Relaxed structures: Pm-3m YMg(100) on Fm-3m TaN(100)

5 cells of YMg(100) on 8 of TaN(100), with [02-1] along [001]; the film is strained by +3.2% and +3.2% in the plane and −3.5% along its normal. The learned potential PET-MAD placed the film on the substrate, for up to three pairs of terminations. DFT then relaxed up to 6 Å on each side of the interface, with the rest of the substrate held and the rest of the film rigid, and the same atoms of each slab alone.

The interface (20 Mg, 48 N, 48 Ta and 20 Y atoms), relaxed in r2SCAN+rVV10:
136
Lattice="6.2063 6.2063 0 -6.2063 6.2063 0 0 0 40.32" pbc="T T F"
N -0.277 3.003 6.831
N 2.826 3.003 6.831
N -3.381 6.106 6.831
N -0.277 6.106 6.831
N 2.826 6.106 6.831
N 5.929 6.106 6.831
N -0.277 9.209 6.831
N 2.826 9.209 6.831
Ta 1.272 1.448 7.192
Ta -1.831 4.551 7.192
Ta 1.272 4.551 7.192
Ta 4.376 4.551 7.192
Ta -1.831 7.654 7.192
Ta 1.272 7.654 7.192
Ta 4.376 7.654 7.192
Ta 1.272 10.757 7.192
Ta -0.238 3.025 9.117
Ta 2.865 3.025 9.117
Ta -3.341 6.128 9.117
Ta -0.238 6.128 9.117
Ta 2.865 6.128 9.117
Ta 5.969 6.128 9.117
Ta -0.238 9.231 9.117
Ta 2.865 9.231 9.117
N 1.314 1.476 9.369
N -1.789 4.58 9.369
N 1.314 4.58 9.369
N 4.418 4.579 9.369
N -1.789 7.683 9.369
N 1.314 7.683 9.369
N 4.418 7.683 9.369
N 1.314 10.786 9.369
N -0.301 3.011 11.372
N 2.802 3.011 11.372
N -3.404 6.114 11.372
N -0.301 6.114 11.372
N 2.802 6.114 11.372
N 5.905 6.114 11.372
N -0.301 9.217 11.372
N 2.802 9.217 11.372
Ta 1.259 1.462 11.583
Ta -1.844 4.565 11.583
Ta 1.259 4.565 11.583
Ta 4.362 4.565 11.583
Ta -1.844 7.668 11.583
Ta 1.259 7.668 11.583
Ta 4.362 7.668 11.583
Ta 1.259 10.771 11.583
Ta -0.005 3.092 13.532
Ta -0.018 6.165 13.543
Ta -3.138 9.269 13.546
Ta -0.005 9.273 13.533
Ta -0.021 12.367 13.543
Ta -3.133 6.208 13.554
Ta 3.079 6.189 13.556
Ta 3.074 9.255 13.551
N -1.604 4.622 13.791
N 4.609 4.611 13.817
N -1.575 7.73 13.832
N 4.636 7.726 13.841
N 1.528 10.831 13.82
N 1.506 1.515 13.862
N 1.53 4.63 13.867
N 1.507 7.706 13.888
N -0.042 3.003 15.771
N -3.138 6.119 15.84
N 6.066 6.206 15.835
N -0.071 9.232 15.79
N 2.993 9.307 15.811
N 3.001 3.11 15.864
N 3.053 6.125 15.918
N -0.106 6.169 15.863
Ta -1.568 4.533 15.996
Ta -1.628 7.776 16.026
Ta 4.556 7.791 16.035
Ta -1.576 10.77 16.028
Ta 1.395 10.79 16.005
Ta 1.446 1.506 16.073
Ta 1.389 4.604 16.077
Ta 1.48 7.705 16.095
Ta -0.048 3.07 18.01
Ta -3.294 6.318 17.978
Ta 0.057 9.188 18.005
Ta 2.976 9.168 18.031
Ta 0.111 12.29 18.021
N -1.668 4.669 18.075
Ta -0.016 6.33 18.088
Ta 2.938 6.268 18.123
Ta -3.269 9.096 18.064
N -1.631 10.766 18.133
N 4.657 7.643 18.211
N 1.47 4.625 18.291
N -1.623 7.745 18.315
N 1.595 10.791 18.294
N 1.373 1.508 18.537
N 1.467 7.782 18.739
Y -2.053 4.85 20.328
Y -1.537 10.317 20.432
Y -0.933 1.43 20.498
Y 1.28 4.525 20.645
Y 1.757 8.155 20.916
Mg -3.825 8.027 22.21
Mg 1.04 11.089 22.383
Mg -0.581 6.899 22.513
Mg 3.403 6.023 22.732
Mg -1.691 3.321 22.927
Y -1.559 9.587 24.219
Y 0.974 4.537 24.274
Y -0.242 0.885 24.351
Y 1.968 8.383 24.395
Y -2.881 5.871 24.461
Mg 2.129 2.133 26.172
Mg -1.595 3.374 26.172
Mg 3.371 5.857 26.172
Mg -0.353 7.098 26.172
Mg 0.888 10.822 26.172
Y -0.353 0.892 28.006
Y 0.888 4.616 28.006
Y -2.836 5.857 28.006
Y 2.129 8.339 28.006
Y -1.595 9.581 28.006
Mg 2.13 2.133 29.804
Mg -1.593 3.374 29.804
Mg 3.372 5.856 29.804
Mg -0.352 7.098 29.804
Mg 0.889 10.821 29.804
Y -0.354 0.89 31.648
Y 0.887 4.614 31.648
Y -2.837 5.855 31.648
Y 2.128 8.338 31.648
Y -1.595 9.579 31.648
Mg -1.593 3.37 33.489
Mg 3.372 5.852 33.489
Mg -0.351 7.093 33.489
Mg -4.075 8.335 33.489
Mg 0.89 10.817 33.489

The strained slab of Pm-3m YMg(100) alone (20 Mg and 20 Y atoms), relaxed in r2SCAN+rVV10:
40
Lattice="6.2063 6.2063 0 -6.2063 6.2063 0 0 0 25.92" pbc="T T F"
Y -0.573 0.911 6.607
Y 0.658 4.644 6.602
Y -3.062 5.882 6.61
Y 1.904 8.361 6.607
Y -1.82 9.604 6.602
Mg -1.816 3.397 8.348
Mg 3.147 5.884 8.345
Mg 1.901 2.164 8.35
Mg -0.577 7.129 8.352
Mg 0.661 10.843 8.351
Y -0.583 0.911 10.173
Y 0.663 4.648 10.17
Y -3.065 5.886 10.169
Y 1.904 8.364 10.174
Y -1.827 9.606 10.173
Mg 1.903 2.157 12.001
Mg -1.821 3.398 12.001
Mg 3.145 5.881 12.001
Mg -0.579 7.122 12.001
Mg 0.662 10.846 12.001
Y -0.579 0.916 13.835
Y 0.662 4.639 13.835
Y -3.062 5.881 13.835
Y 1.903 8.363 13.835
Y -1.82 9.605 13.835
Mg 1.904 2.156 15.633
Mg -1.819 3.398 15.633
Mg 3.146 5.88 15.633
Mg -0.578 7.121 15.633
Mg 0.663 10.845 15.633
Y -0.58 0.914 17.476
Y 0.661 4.638 17.476
Y -3.062 5.879 17.476
Y 1.903 8.361 17.476
Y -1.821 9.603 17.476
Mg 1.905 2.152 19.318
Mg -1.819 3.393 19.318
Mg 3.147 5.876 19.318
Mg -0.577 7.117 19.318
Mg 0.664 10.841 19.318

The interface (20 Mg, 48 N, 48 Ta and 20 Y atoms), relaxed in r2SCAN+rVV10:
136
Lattice="6.2063 6.2063 0 -6.2063 6.2063 0 0 0 40.32" pbc="T T F"
N -0.277 3.003 7.225
N 2.826 3.003 7.225
N -3.381 6.106 7.225
N -0.277 6.106 7.225
N 2.826 6.106 7.225
N 5.929 6.106 7.225
N -0.277 9.209 7.225
N 2.826 9.209 7.225
Ta 1.272 1.448 7.586
Ta -1.831 4.551 7.586
Ta 1.272 4.551 7.586
Ta 4.376 4.551 7.586
Ta -1.831 7.654 7.586
Ta 1.272 7.654 7.586
Ta 4.376 7.654 7.586
Ta 1.272 10.757 7.586
Ta -0.238 3.025 9.512
Ta 2.865 3.025 9.512
Ta -3.341 6.128 9.512
Ta -0.238 6.128 9.512
Ta 2.865 6.128 9.512
Ta 5.969 6.128 9.512
Ta -0.238 9.231 9.512
Ta 2.865 9.231 9.512
N 1.314 1.476 9.763
N -1.789 4.58 9.763
N 1.314 4.58 9.763
N 4.418 4.579 9.763
N -1.789 7.683 9.763
N 1.314 7.683 9.763
N 4.418 7.683 9.763
N 1.314 10.786 9.763
N -0.301 3.011 11.766
N 2.802 3.011 11.766
N -3.404 6.114 11.766
N -0.301 6.114 11.766
N 2.802 6.114 11.766
N 5.905 6.114 11.766
N -0.301 9.217 11.766
N 2.802 9.217 11.766
Ta 1.259 1.462 11.978
Ta -1.844 4.565 11.978
Ta 1.259 4.565 11.978
Ta 4.362 4.565 11.978
Ta -1.844 7.668 11.978
Ta 1.259 7.668 11.978
Ta 4.362 7.668 11.978
Ta 1.259 10.771 11.978
Ta -3.097 6.129 13.926
Ta 3.073 6.116 13.949
Ta -3.101 9.284 13.944
Ta 3.11 9.272 13.935
Ta -0.026 3.057 13.956
Ta -0.028 6.144 13.957
Ta -0.056 9.245 13.96
Ta -0.016 12.362 13.968
N -4.664 7.711 14.158
N 1.518 7.709 14.173
N 4.612 7.695 14.193
N -1.575 10.812 14.246
N 1.516 10.792 14.172
N -1.563 4.598 14.256
N 1.502 4.588 14.278
N -1.596 7.696 14.263
N -0.083 2.964 16.214
N -3.121 6.085 16.172
N 2.993 6.056 16.23
N -0.065 6.176 16.241
N 6.033 6.222 16.223
N 2.941 9.363 16.163
N 2.995 3.037 16.264
Ta -4.692 7.594 16.308
Ta 1.584 7.679 16.343
N -0.047 9.216 16.281
Ta 1.427 10.925 16.338
Ta 4.577 4.586 16.45
Ta 4.402 7.714 16.381
Ta -1.633 4.546 16.466
Ta 1.429 4.577 16.509
Ta -1.699 7.673 16.483
N 1.46 1.486 18.37
Ta -0.046 3.155 18.43
Ta 6.001 6.01 18.437
Ta -3.068 6.166 18.403
N 1.46 7.712 18.402
Ta 3.128 9.218 18.389
Ta -0.098 6.015 18.499
Ta 3.145 5.976 18.457
Ta -3.008 9.356 18.492
Ta -0.215 9.397 18.487
N 1.524 10.796 18.48
N 4.621 7.661 18.561
N -1.652 4.565 18.727
N 1.558 4.574 18.815
N -1.555 7.698 18.765
N 4.592 4.596 19.387
Mg 1.457 1.496 20.437
Mg 1.302 7.852 20.514
Mg -4.428 4.871 20.652
Mg 4.313 7.516 20.663
Mg -1.506 4.3 20.834
Y 1.567 4.775 21.241
Y -1.744 7.41 21.214
Y -1.152 10.791 21.652
Y 2.772 9.153 22.818
Y -0.032 2.123 22.864
Mg -1.043 4.903 23.83
Mg 2.882 3.074 23.924
Mg -4.708 5.652 23.931
Mg 3.819 6.509 24.037
Mg 0.077 7.992 23.999
Y 0.203 1.853 25.948
Y 1.444 5.577 25.948
Y -2.28 6.819 25.948
Y 2.685 9.301 25.948
Y -1.038 10.542 25.948
Mg 2.686 3.095 27.782
Mg -1.038 4.336 27.782
Mg -4.762 5.577 27.782
Mg 3.927 6.819 27.782
Mg 0.203 8.06 27.782
Y 0.201 1.855 29.609
Y 1.442 5.579 29.609
Y -2.282 6.82 29.609
Y 2.683 9.303 29.609
Y -1.041 10.544 29.609
Mg 2.687 3.097 31.436
Mg -1.037 4.339 31.436
Mg -4.76 5.58 31.436
Mg 3.928 6.821 31.436
Mg 0.205 8.063 31.436
Y 0.203 1.853 33.175
Y 1.444 5.577 33.175
Y -2.279 6.818 33.175
Y 2.685 9.301 33.175
Y -1.038 10.542 33.175

The strained slab of Pm-3m YMg(100) alone (20 Mg and 20 Y atoms), relaxed in r2SCAN+rVV10:
40
Lattice="6.2063 6.2063 0 -6.2063 6.2063 0 0 0 25.92" pbc="T T F"
Mg 2.537 3.255 6.557
Mg -1.187 4.497 6.557
Mg -4.911 5.738 6.557
Mg 3.778 6.979 6.557
Mg 0.054 8.22 6.557
Y 0.054 2.014 8.456
Y 1.295 5.738 8.456
Y -2.429 6.979 8.456
Y 2.536 9.462 8.456
Y -1.188 10.703 8.456
Mg 2.536 3.256 10.288
Mg -1.188 4.497 10.288
Mg -4.911 5.739 10.288
Mg 3.777 6.98 10.288
Mg 0.054 8.221 10.288
Y 0.053 2.015 12.088
Y 1.294 5.739 12.088
Y -2.429 6.98 12.088
Y 2.536 9.463 12.088
Y -1.188 10.704 12.088
Mg 2.536 3.256 13.922
Mg -1.188 4.498 13.922
Mg -4.912 5.739 13.922
Mg 3.777 6.98 13.922
Mg 0.053 8.222 13.922
Y 0.051 2.017 15.749
Y 1.292 5.741 15.749
Y -2.432 6.982 15.749
Y 2.533 9.464 15.749
Y -1.19 10.706 15.749
Mg 2.537 3.259 17.576
Mg -1.186 4.5 17.576
Mg -4.91 5.742 17.576
Mg 3.779 6.983 17.576
Mg 0.055 8.224 17.576
Y 0.053 2.015 19.315
Y 1.295 5.739 19.315
Y -2.429 6.98 19.315
Y 2.536 9.462 19.315
Y -1.188 10.704 19.315
